Relaxed structures from a DFT study of interstitial N at the (111) twin boundary in MnP-type NiSi

They can include metastable forms and reference structures, such as a clean host or a free molecule. Learned potentials proposed many of the starting structures, and made any amorphous part.

A periodic cell (NNi120Si120), relaxed in r2SCAN with the first 42 atoms held:
241
Lattice="10.3848 6.2326 0 -7.9396 6.2326 0 0 0 25.4229" pbc="T T T"
Ni 0.103 1.314 0
Ni -0.793 5.013 0
Ni 5.316 5.013 0
Ni -1.729 7.547 0
Ni 4.38 7.547 0
Ni 3.484 11.246 0
Si -4.029 7.242 1.133
Si 2.079 7.241 1.133
Si 8.188 7.241 1.133
Ni 2.18 2.553 1.3
Si -0.035 3.245 1.3
Si -2.482 4.264 1.333
Si 3.626 4.264 1.333
Ni 0.349 8.785 1.3
Ni 6.457 8.785 1.3
Si -1.867 9.478 1.3
Si 4.241 9.478 1.3
Si 1.794 10.497 1.333
Ni -4.705 5.041 1.553
Ni 1.403 5.041 1.553
Ni 7.512 5.041 1.553
Si -6.441 6.582 1.653
Si -0.333 6.581 1.653
Si 5.776 6.581 1.653
Si -6.441 6.582 23.769
Si -0.333 6.581 23.769
Si 5.776 6.581 23.769
Ni -4.705 5.041 23.87
Ni 1.403 5.041 23.87
Ni 7.512 5.041 23.87
Ni 2.18 2.553 24.123
Si -0.035 3.245 24.123
Si -2.482 4.264 24.09
Si 3.626 4.264 24.09
Ni 0.349 8.785 24.123
Ni 6.457 8.785 24.123
Si -1.867 9.478 24.123
Si 4.241 9.478 24.123
Si 1.794 10.497 24.09
Si -4.029 7.242 24.29
Si 2.079 7.241 24.29
Si 8.188 7.241 24.29
Ni -2.556 6.249 2.482
Ni 3.553 6.249 2.48
Ni 9.66 6.249 2.482
Ni -1.701 2.529 2.754
Ni -3.532 8.764 2.755
Ni 2.575 8.762 2.751
Si 2.128 2.179 3.496
Si 0.297 8.416 3.498
Si 6.41 8.415 3.501
Ni 0.418 3.699 3.664
Ni -1.412 9.936 3.667
Ni 4.698 9.935 3.661
Si -4.294 5.487 3.804
Si 1.811 5.486 3.799
Si 7.92 5.49 3.805
Si -1.831 4.501 3.884
Si 4.279 4.504 3.884
Si 2.445 10.734 3.88
Ni -6.528 6.246 3.995
Ni -0.421 6.248 3.995
Ni 5.688 6.249 3.999
Si -0.311 1.538 4.243
Si -2.141 7.774 4.244
Si 3.968 7.774 4.237
Ni -4.398 7.487 4.98
Ni 1.709 7.488 4.976
Ni 7.818 7.487 4.99
Ni -3.549 3.749 5.237
Ni 2.556 3.743 5.226
Ni 0.723 9.983 5.232
Si 0.292 3.444 5.945
Si 4.573 9.675 5.942
Si -1.536 9.683 5.952
Ni -1.413 4.975 6.165
Ni 4.695 4.976 6.168
Ni 2.865 11.207 6.155
Si -6.126 6.741 6.3
Si -0.021 6.747 6.302
Si 6.093 6.74 6.313
Si -3.666 5.743 6.383
Si 2.435 5.737 6.363
Si 8.549 5.738 6.394
Ni -0.443 1.273 6.529
Ni -2.274 7.511 6.529
Ni 3.836 7.506 6.517
Si 3.957 2.805 6.737
Si 2.13 9.038 6.731
Si -2.148 2.804 6.751
Ni 1.693 2.497 7.451
Ni -0.132 8.74 7.459
Ni 5.979 8.734 7.453
Ni -5.395 4.995 7.697
Ni 0.709 4.994 7.695
Ni 6.823 4.997 7.72
Si 2.726 10.95 8.435
Si -1.539 4.71 8.453
Si 4.57 4.701 8.455
Ni 2.846 6.232 8.646
Ni -3.261 6.241 8.691
Ni 8.946 6.233 8.711
Si -0.025 1.745 8.811
Si -1.85 7.988 8.812
Si 4.257 7.978 8.795
Si -5.502 6.987 8.881
Si 0.616 6.995 8.874
Si 6.719 6.997 8.909
Ni -2.275 2.547 9.038
Ni 3.836 2.54 9.02
Ni 2.006 8.783 9.009
Si -3.978 4.076 9.18
Si 2.12 4.058 9.174
Si 0.291 10.297 9.209
Ni -0.151 3.715 9.943
Ni 4.129 9.967 9.908
Ni 5.959 3.719 9.957
Ni -7.24 6.228 10.214
Ni -1.124 6.239 10.2
Ni 4.972 6.235 10.21
Si 2.725 5.897 10.941
Si -3.341 5.897 11.036
Si 8.843 5.904 11.058
Ni -5.099 7.419 11.13
Ni 1.007 7.448 11.13
Ni 7.107 7.443 11.19
Si 4.901 8.259 11.317
Si 2.434 9.293 11.347
Si 0.632 1.977 11.368
Si 4.28 2.94 11.365
Si -1.808 2.99 11.41
Ni -4.011 3.707 11.379
Ni 2.059 3.699 11.388
Si -1.208 8.21 11.381
Ni 0.216 9.941 11.417
Si 0.349 5.25 11.547
Si -5.759 5.227 11.561
Si 6.422 5.247 11.621
Ni 4.157 4.87 12.514
Ni 3.141 7.56 12.587
Ni -1.041 1.228 12.712
Ni -1.947 4.92 12.7
Ni -2.898 7.443 12.705
Ni 2.336 11.187 12.683
Si -5.734 5.19 13.831
Si 0.315 5.194 13.801
N 4.109 6.362 13.806
Si 6.538 5.202 13.91
Si 0.672 1.963 14.034
Si -1.788 2.991 14.017
Si 4.316 2.999 14.001
Ni -4.032 3.621 13.999
Ni 2.112 3.707 14.02
Si 4.962 8.029 14.008
Si 2.454 9.256 13.979
Ni 0.272 9.886 14.022
Si -1.215 8.188 14.051
Ni 0.997 7.425 14.228
Ni -5.058 7.405 14.265
Ni 7.197 7.401 14.291
Si -3.332 5.848 14.358
Si 8.932 5.87 14.379
Si 2.612 5.894 14.537
Ni -7.184 6.196 15.197
Ni -1.1 6.197 15.204
Ni 4.166 9.832 15.417
Ni -0.098 3.695 15.465
Ni 5.994 3.671 15.483
Ni 5.191 6.187 15.465
Si -3.944 4.004 16.207
Si 2.18 4.024 16.248
Si 0.344 10.257 16.222
Ni -2.189 2.527 16.401
Ni 3.878 2.504 16.402
Ni 2.062 8.718 16.36
Si -5.451 6.95 16.527
Si 0.64 6.963 16.525
Si 0.045 1.719 16.603
Si 6.844 7 16.631
Si -1.822 7.935 16.611
Ni -3.231 6.181 16.707
Ni 9.038 6.188 16.732
Si 4.321 7.947 16.683
Ni 2.879 6.195 16.804
Si 2.807 10.87 16.931
Si 4.606 4.638 17.016
Si -1.495 4.681 16.969
Ni -5.346 4.948 17.704
Ni 0.756 4.972 17.716
Ni 6.886 4.953 17.733
Ni 1.749 2.464 17.971
Ni -0.096 8.698 17.956
Ni 6.037 8.727 18.015
Si -2.095 2.793 18.695
Si 3.996 2.771 18.695
Si 2.164 8.998 18.661
Ni -0.394 1.254 18.894
Ni -2.241 7.472 18.895
Ni 3.87 7.481 18.933
Si -3.628 5.707 19.032
Si 8.592 5.728 19.044
Si 2.472 5.707 19.077
Si -6.086 6.702 19.107
Si 0.02 6.719 19.118
Si 6.13 6.712 19.133
Ni 2.897 11.174 19.228
Ni 4.737 4.942 19.284
Ni -1.369 4.956 19.259
Si 0.343 3.425 19.474
Si -1.5 9.64 19.473
Si 4.602 9.657 19.489
Ni -3.518 3.729 20.2
Ni 2.594 3.717 20.211
Ni 0.756 9.959 20.171
Ni -4.375 7.458 20.443
Ni 1.734 7.471 20.446
Ni 7.85 7.471 20.449
Si -0.285 1.533 21.181
Si -2.123 7.758 21.182
Si 3.987 7.766 21.202
Ni -6.508 6.23 21.419
Ni -0.398 6.236 21.43
Ni 5.711 6.235 21.433
Si -1.808 4.497 21.544
Si 2.464 10.723 21.527
Si 4.298 4.497 21.558
Si -4.274 5.465 21.618
Si 1.831 5.471 21.625
Si 7.941 5.465 21.615
Ni 0.44 3.687 21.763
Ni -1.394 9.919 21.756
Ni 4.714 9.923 21.77
Si 2.147 2.158 21.927
Si 0.318 8.404 21.922
Si 6.427 8.4 21.927
Ni -1.69 2.523 22.667
Ni -3.522 8.754 22.668
Ni 2.583 8.759 22.671
Ni -2.549 6.246 22.942
Ni 3.561 6.247 22.949
Ni 9.667 6.242 22.937

A periodic cell (NNi120Si120), relaxed in r2SCAN with the first 42 atoms held:
241
Lattice="10.3848 6.2326 0 -7.9396 6.2326 0 0 0 25.4229" pbc="T T T"
Ni 0.103 1.314 0
Ni -0.793 5.013 0
Ni 5.316 5.013 0
Ni -1.729 7.547 0
Ni 4.38 7.547 0
Ni 3.484 11.246 0
Si -4.029 7.242 1.133
Si 2.079 7.241 1.133
Si 8.188 7.241 1.133
Ni 2.18 2.553 1.3
Si -0.035 3.245 1.3
Si -2.482 4.264 1.333
Si 3.626 4.264 1.333
Ni 0.349 8.785 1.3
Ni 6.457 8.785 1.3
Si -1.867 9.478 1.3
Si 4.241 9.478 1.3
Si 1.794 10.497 1.333
Ni -4.705 5.041 1.553
Ni 1.403 5.041 1.553
Ni 7.512 5.041 1.553
Si -6.441 6.582 1.653
Si -0.333 6.581 1.653
Si 5.776 6.581 1.653
Si -6.441 6.582 23.769
Si -0.333 6.581 23.769
Si 5.776 6.581 23.769
Ni -4.705 5.041 23.87
Ni 1.403 5.041 23.87
Ni 7.512 5.041 23.87
Ni 2.18 2.553 24.123
Si -0.035 3.245 24.123
Si -2.482 4.264 24.09
Si 3.626 4.264 24.09
Ni 0.349 8.785 24.123
Ni 6.457 8.785 24.123
Si -1.867 9.478 24.123
Si 4.241 9.478 24.123
Si 1.794 10.497 24.09
Si -4.029 7.242 24.29
Si 2.079 7.241 24.29
Si 8.188 7.241 24.29
Ni -2.557 6.247 2.483
Ni 3.551 6.248 2.483
Ni 9.661 6.249 2.481
Ni -1.702 2.529 2.752
Ni -3.534 8.762 2.753
Ni 2.576 8.761 2.754
Si 2.13 2.183 3.5
Si 0.296 8.411 3.497
Si 6.406 8.413 3.498
Ni 0.417 3.701 3.667
Ni -1.414 9.932 3.662
Ni 4.696 9.932 3.667
Si -4.296 5.487 3.805
Si 1.811 5.486 3.804
Si 7.918 5.488 3.8
Si -1.834 4.498 3.884
Si 4.276 4.501 3.885
Si 2.446 10.734 3.88
Ni -6.528 6.247 3.995
Ni -0.422 6.244 3.994
Ni 5.686 6.248 3.996
Si -0.31 1.54 4.24
Si -2.144 7.771 4.241
Si 3.966 7.772 4.248
Ni -4.401 7.486 4.986
Ni 1.708 7.484 4.981
Ni 7.816 7.487 4.981
Ni -3.554 3.745 5.236
Ni 2.552 3.75 5.238
Ni 0.72 9.979 5.223
Si 0.289 3.439 5.947
Si -1.541 9.68 5.943
Si 4.572 9.68 5.952
Ni -1.417 4.968 6.166
Ni 4.694 4.979 6.164
Ni 2.863 11.209 6.161
Si -6.13 6.743 6.306
Si -0.02 6.731 6.298
Si 6.084 6.75 6.305
Si -3.671 5.737 6.385
Si 2.443 5.741 6.391
Si 8.542 5.737 6.373
Ni -0.446 1.271 6.523
Ni -2.276 7.506 6.525
Ni 3.829 7.512 6.537
Si 3.96 2.808 6.74
Si 2.125 9.041 6.724
Si -2.156 2.796 6.75
Ni -0.135 8.727 7.437
Ni 1.695 2.504 7.457
Ni 5.968 8.735 7.467
Ni -5.398 4.995 7.715
Ni 0.719 4.983 7.705
Ni 6.812 4.999 7.7
Si -1.538 4.695 8.448
Si 2.723 10.934 8.443
Si 4.561 4.709 8.451
Ni -3.254 6.226 8.687
Ni 2.839 6.232 8.712
Ni 8.943 6.231 8.671
Si -0.028 1.745 8.803
Si -1.848 7.979 8.802
Si 4.25 7.987 8.823
Si -5.494 7.002 8.871
Si 0.603 6.984 8.863
Si 6.713 6.997 8.897
Ni -2.282 2.546 9.043
Ni 3.847 2.551 9.014
Ni 2 8.763 8.998
Si -3.996 4.062 9.206
Si 2.129 4.063 9.204
Si 0.281 10.284 9.166
Ni -0.146 3.71 9.943
Ni 5.954 3.714 9.942
Ni 4.095 9.957 9.969
Ni -7.248 6.235 10.198
Ni -1.121 6.222 10.198
Ni 4.974 6.235 10.208
Si -3.305 5.911 11.032
Si 8.803 5.929 10.973
Si 2.762 5.914 11.075
Ni 0.998 7.41 11.109
Ni -5.061 7.479 11.096
Ni 7.097 7.449 11.181
Si 2.403 9.161 11.345
Si 0.642 1.978 11.375
Si -1.81 2.993 11.404
Si 4.3 3.016 11.411
Ni -4.023 3.694 11.413
Ni 2.078 3.7 11.413
Si -1.213 8.196 11.371
Si 4.884 8.218 11.382
Ni 0.193 9.92 11.368
Si -5.671 5.319 11.457
Si 0.339 5.228 11.576
Si 6.423 5.235 11.571
Ni 2.143 11.128 12.469
Ni -1.052 1.211 12.69
Ni -1.94 4.915 12.708
Ni 4.153 4.94 12.719
Ni -2.894 7.453 12.713
Ni 3.21 7.515 12.758
Si -5.524 5.231 13.707
Si 0.375 5.201 13.844
Si 6.443 5.211 13.833
Si 0.669 1.904 14.042
Si -1.739 2.973 14.007
Si 4.314 2.985 14.025
Ni 2.101 3.654 14.012
Si -1.185 8.172 14.046
Ni 0.229 9.914 13.98
Ni -3.94 3.65 14.066
Si 4.96 8.163 14.072
Si 2.435 9.256 14.061
N 3.269 10.858 14.073
Si 8.874 5.884 14.326
Ni -5.047 7.382 14.297
Ni 1.046 7.413 14.286
Ni 7.158 7.413 14.258
Si -3.239 5.889 14.419
Si 2.781 5.875 14.382
Ni -1.058 6.203 15.237
Ni 5.019 6.187 15.226
Ni -7.16 6.165 15.298
Ni -0.087 3.664 15.474
Ni 5.997 3.682 15.469
Ni 4.24 9.863 15.571
Si 2.176 4.034 16.218
Si 0.353 10.259 16.187
Si -3.937 4.043 16.262
Ni -2.232 2.522 16.37
Ni 3.889 2.514 16.401
Ni 2.066 8.745 16.432
Si 6.764 6.969 16.525
Si 0.026 1.695 16.609
Si -5.434 6.974 16.564
Si 0.666 6.97 16.552
Si 4.316 7.921 16.634
Si -1.798 7.958 16.619
Ni -3.196 6.208 16.749
Ni 2.885 6.192 16.735
Ni 8.984 6.188 16.696
Si -1.478 4.666 16.968
Si 4.612 4.665 16.976
Si 2.764 10.887 17.058
Ni -5.356 4.987 17.727
Ni 0.764 4.961 17.716
Ni 6.877 4.964 17.69
Ni 1.731 2.48 17.965
Ni -0.087 8.715 17.965
Ni 6.031 8.699 17.992
Si -2.109 2.785 18.671
Si 3.994 2.783 18.688
Si 2.162 9.009 18.716
Ni -0.407 1.252 18.894
Ni -2.233 7.489 18.901
Ni 3.869 7.48 18.904
Si 2.475 5.718 19.047
Si 8.592 5.715 19.023
Si -3.636 5.727 19.05
Si -6.096 6.73 19.13
Si 0.02 6.719 19.113
Si 6.13 6.702 19.109
Ni -1.381 4.957 19.252
Ni 4.731 4.952 19.259
Ni 2.907 11.186 19.304
Si 0.321 3.423 19.473
Si -1.499 9.659 19.468
Si 4.614 9.652 19.48
Ni -3.516 3.73 20.194
Ni 2.578 3.728 20.187
Ni 0.749 9.966 20.199
Ni -4.373 7.475 20.449
Ni 7.841 7.468 20.43
Ni 1.734 7.466 20.453
Si -0.291 1.529 21.18
Si -2.121 7.769 21.185
Si 3.987 7.764 21.189
Ni -6.506 6.236 21.436
Ni -0.402 6.239 21.424
Ni 5.707 6.235 21.424
Si -1.81 4.498 21.542
Si 4.292 4.494 21.54
Si -4.275 5.471 21.62
Si 1.829 5.467 21.621
Si 7.937 5.476 21.616
Si 2.46 10.729 21.561
Ni 0.435 3.687 21.758
Ni -1.396 9.926 21.757
Ni 4.715 9.922 21.763
Si 2.147 2.168 21.927
Si 0.314 8.403 21.926
Si 6.426 8.399 21.921
Ni -1.691 2.524 22.665
Ni -3.522 8.757 22.669
Ni 2.587 8.754 22.673
Ni -2.548 6.247 22.943
Ni 3.558 6.244 22.942
Ni 9.665 6.249 22.941

A periodic cell (NNi120Si120), relaxed in r2SCAN with the first 42 atoms held:
241
Lattice="10.3848 6.2326 0 -7.9396 6.2326 0 0 0 25.4229" pbc="T T T"
Ni 0.103 1.314 0
Ni -0.793 5.013 0
Ni 5.316 5.013 0
Ni -1.729 7.547 0
Ni 4.38 7.547 0
Ni 3.484 11.246 0
Si -4.029 7.242 1.133
Si 2.079 7.241 1.133
Si 8.188 7.241 1.133
Ni 2.18 2.553 1.3
Si -0.035 3.245 1.3
Si -2.482 4.264 1.333
Si 3.626 4.264 1.333
Ni 0.349 8.785 1.3
Ni 6.457 8.785 1.3
Si -1.867 9.478 1.3
Si 4.241 9.478 1.3
Si 1.794 10.497 1.333
Ni -4.705 5.041 1.553
Ni 1.403 5.041 1.553
Ni 7.512 5.041 1.553
Si -6.441 6.582 1.653
Si -0.333 6.581 1.653
Si 5.776 6.581 1.653
Si -6.441 6.582 23.769
Si -0.333 6.581 23.769
Si 5.776 6.581 23.769
Ni -4.705 5.041 23.87
Ni 1.403 5.041 23.87
Ni 7.512 5.041 23.87
Ni 2.18 2.553 24.123
Si -0.035 3.245 24.123
Si -2.482 4.264 24.09
Si 3.626 4.264 24.09
Ni 0.349 8.785 24.123
Ni 6.457 8.785 24.123
Si -1.867 9.478 24.123
Si 4.241 9.478 24.123
Si 1.794 10.497 24.09
Si -4.029 7.242 24.29
Si 2.079 7.241 24.29
Si 8.188 7.241 24.29
Ni -2.556 6.249 2.484
Ni 9.66 6.25 2.483
Ni 3.553 6.25 2.482
Ni -1.701 2.531 2.753
Ni -3.532 8.763 2.755
Ni 2.577 8.763 2.752
Si 2.131 2.183 3.5
Si 0.299 8.417 3.5
Si 6.406 8.418 3.5
Ni 0.42 3.704 3.665
Ni -1.412 9.936 3.669
Ni 4.695 9.936 3.669
Si -4.295 5.489 3.806
Si 1.813 5.49 3.804
Si 7.919 5.49 3.804
Si -1.83 4.503 3.888
Si 4.277 4.504 3.883
Si 2.444 10.735 3.883
Ni -6.529 6.249 3.996
Ni -0.42 6.25 3.999
Ni 5.687 6.252 3.999
Si -0.309 1.544 4.243
Si -2.141 7.774 4.246
Si 3.966 7.775 4.244
Ni -4.398 7.489 4.985
Ni 1.708 7.489 4.985
Ni 7.818 7.491 4.981
Ni -3.553 3.751 5.238
Ni 2.557 3.751 5.233
Ni 0.723 9.983 5.236
Si 0.292 3.453 5.947
Si -1.536 9.681 5.953
Si 4.573 9.681 5.953
Ni -1.415 4.981 6.175
Ni 4.698 4.98 6.165
Ni 2.865 11.21 6.16
Si -6.127 6.744 6.304
Si -0.019 6.748 6.31
Si 6.091 6.752 6.31
Si -3.668 5.743 6.39
Si 2.44 5.742 6.386
Si 8.55 5.745 6.382
Ni -0.443 1.282 6.526
Ni -2.274 7.511 6.532
Ni 3.834 7.511 6.528
Si -2.151 2.808 6.745
Si 3.961 2.81 6.744
Si 2.126 9.039 6.744
Ni 1.7 2.509 7.447
Ni -0.134 8.737 7.462
Ni 5.973 8.743 7.467
Ni -5.392 4.999 7.713
Ni 0.71 5.001 7.71
Ni 6.825 5.005 7.706
Si 4.565 4.713 8.448
Si 2.731 10.942 8.441
Si -1.543 4.719 8.465
Ni -3.267 6.237 8.707
Ni 2.841 6.237 8.693
Ni 8.952 6.243 8.688
Si -0.023 1.764 8.807
Si -1.852 7.984 8.815
Si 4.252 7.984 8.811
Si -5.506 7.006 8.868
Si 0.607 6.995 8.901
Si 6.72 7.003 8.894
Ni -2.27 2.554 9.028
Ni 3.835 2.55 9.029
Ni 2.002 8.782 9.028
Si -3.989 4.067 9.215
Si 2.118 4.069 9.188
Si 0.299 10.311 9.189
Ni 5.972 3.734 9.926
Ni 4.123 9.96 9.935
Ni -0.162 3.725 9.957
Ni -7.246 6.238 10.182
Ni -1.133 6.248 10.235
Ni 4.979 6.24 10.207
Si -3.353 5.903 11.047
Si 2.753 5.915 11.038
Si 8.859 5.922 11.031
Ni -5.083 7.463 11.127
Ni 1.019 7.445 11.159
Ni 7.116 7.457 11.158
Si 0.629 1.972 11.373
Si -1.836 3.025 11.407
Si 4.303 3.028 11.372
Ni -4.059 3.72 11.437
Ni 2.072 3.7 11.381
Si -1.183 8.246 11.373
Si 4.896 8.223 11.362
Si 2.456 9.236 11.392
Ni 0.252 9.952 11.393
Si -5.767 5.289 11.539
Si 0.351 5.24 11.576
Si 6.451 5.25 11.561
Ni -1.1 1.246 12.696
Ni -1.974 4.947 12.72
Ni 4.153 4.973 12.661
Ni -2.876 7.487 12.672
Ni 3.216 7.487 12.711
Ni 2.283 11.154 12.691
Ni -5.217 7.413 13.703
Si -5.902 5.133 13.774
Si 6.416 5.228 13.828
Si 0.322 5.251 13.835
Si 0.596 1.988 14.012
Si -1.835 3.015 14.011
Si 4.249 3.051 13.955
Ni 2.054 3.726 13.951
Si -1.232 8.192 14.047
Si 4.908 8.246 14.038
Si 2.449 9.248 14.017
Ni 0.208 9.917 13.992
Ni -4.053 3.779 14.055
Ni 7.1 7.457 14.249
Si 8.801 5.889 14.339
Ni 1.011 7.447 14.253
Si 2.746 5.907 14.351
Si -3.402 6.001 14.382
Ni -7.332 6.189 15.13
Ni -1.127 6.228 15.211
Ni 4.97 6.239 15.188
Ni 5.95 3.687 15.445
Ni -0.127 3.695 15.451
N -4.352 7.097 15.509
Ni 4.143 9.955 15.5
Si 2.177 4.023 16.169
Si 0.29 10.256 16.203
Si -3.949 3.998 16.27
Ni -2.244 2.492 16.39
Ni 2.029 8.761 16.386
Ni 3.926 2.53 16.463
Si 0.653 6.963 16.512
Si 6.72 6.961 16.516
Si -0.024 1.71 16.557
Si -5.685 6.826 16.566
Si -1.752 7.965 16.645
Si 4.274 7.968 16.614
Ni 2.874 6.199 16.707
Ni 8.942 6.191 16.709
Ni -3.14 6.117 16.821
Si -1.481 4.64 16.976
Si 4.595 4.685 16.97
Si 2.735 10.918 16.971
Ni 0.763 4.956 17.681
Ni 6.844 4.966 17.705
Ni -5.354 4.938 17.766
Ni 1.738 2.438 17.903
Ni -0.068 8.709 17.993
Ni 6.001 8.689 17.985
Si -2.116 2.773 18.677
Si 3.992 2.785 18.71
Si 2.17 9.016 18.678
Ni -0.4 1.241 18.868
Ni -2.239 7.501 18.906
Ni 3.862 7.475 18.896
Si 2.466 5.713 19.025
Si 8.573 5.713 19.029
Si -3.619 5.719 19.063
Si -6.081 6.714 19.142
Si 0.014 6.699 19.103
Si 6.118 6.705 19.121
Ni -1.365 4.935 19.27
Ni 4.719 4.953 19.262
Ni 2.892 11.184 19.253
Si 0.343 3.402 19.44
Si 4.59 9.634 19.498
Si -1.498 9.667 19.48
Ni -3.525 3.72 20.191
Ni 2.578 3.728 20.185
Ni 0.759 9.96 20.195
Ni 1.725 7.465 20.428
Ni 7.841 7.466 20.431
Ni -4.371 7.467 20.462
Si -0.294 1.526 21.167
Si -2.119 7.77 21.185
Si 3.98 7.753 21.183
Ni -6.51 6.233 21.432
Ni -0.401 6.234 21.424
Ni 5.704 6.228 21.43
Si -1.815 4.494 21.544
Si 4.291 4.491 21.544
Si 2.467 10.726 21.543
Si -4.279 5.461 21.625
Si 1.825 5.472 21.615
Si 7.94 5.47 21.613
Ni 0.431 3.686 21.735
Ni -1.393 9.923 21.769
Ni 4.716 9.91 21.774
Si 2.142 2.172 21.926
Si 0.316 8.396 21.922
Si 6.428 8.39 21.924
Ni -1.688 2.52 22.664
Ni -3.523 8.755 22.672
Ni 2.583 8.753 22.666
Ni -2.551 6.245 22.938
Ni 3.555 6.242 22.941
Ni 9.667 6.246 22.938
